Relaxed structures: Fm-3m Co(111) on P63/mmc BN(0001)

1 cell of Co(111) on 1 of BN(0001), with [1-10] along [11-20]; the film is strained by +1.0% and +1.0% in the plane and −1.1% along its normal. The learned potential PET-MAD placed the film on the substrate, for up to three pairs of terminations. DFT then relaxed up to 6 Å on each side of the interface, with the rest of the substrate held and the rest of the film rigid, and the same atoms of each slab alone.

The slab of P63/mmc BN(0001) alone (6 B and 6 N atoms), relaxed in r2SCAN+rVV10:
12
Lattice="2.5023 0 0 -1.2511 2.1671 0 0 0 30.24" pbc="T T F"
N 1.268 0.723 6.804
B 0.017 1.445 6.804
B 1.242 0.713 10.127
N -0.01 1.436 10.127
N 1.251 0.722 13.496
B 0 1.445 13.496
B 1.251 0.722 16.731
N 0 1.445 16.731
N 1.255 0.726 20.096
B 0.004 1.448 20.097
B 1.235 0.734 23.436
N -0.017 1.456 23.435

The strained slab of Fm-3m Co(111) alone (6 Co atoms), relaxed in r2SCAN+rVV10:
6
Lattice="2.5023 0 0 -1.2511 2.1671 0 0 0 23.04" pbc="T T F"
Co -0.018 1.45 6.562
Co 1.237 0.725 8.488
Co 2.493 0 10.517
Co -0.009 1.444 12.519
Co 1.242 0.722 14.518
Co 1.242 2.167 16.517
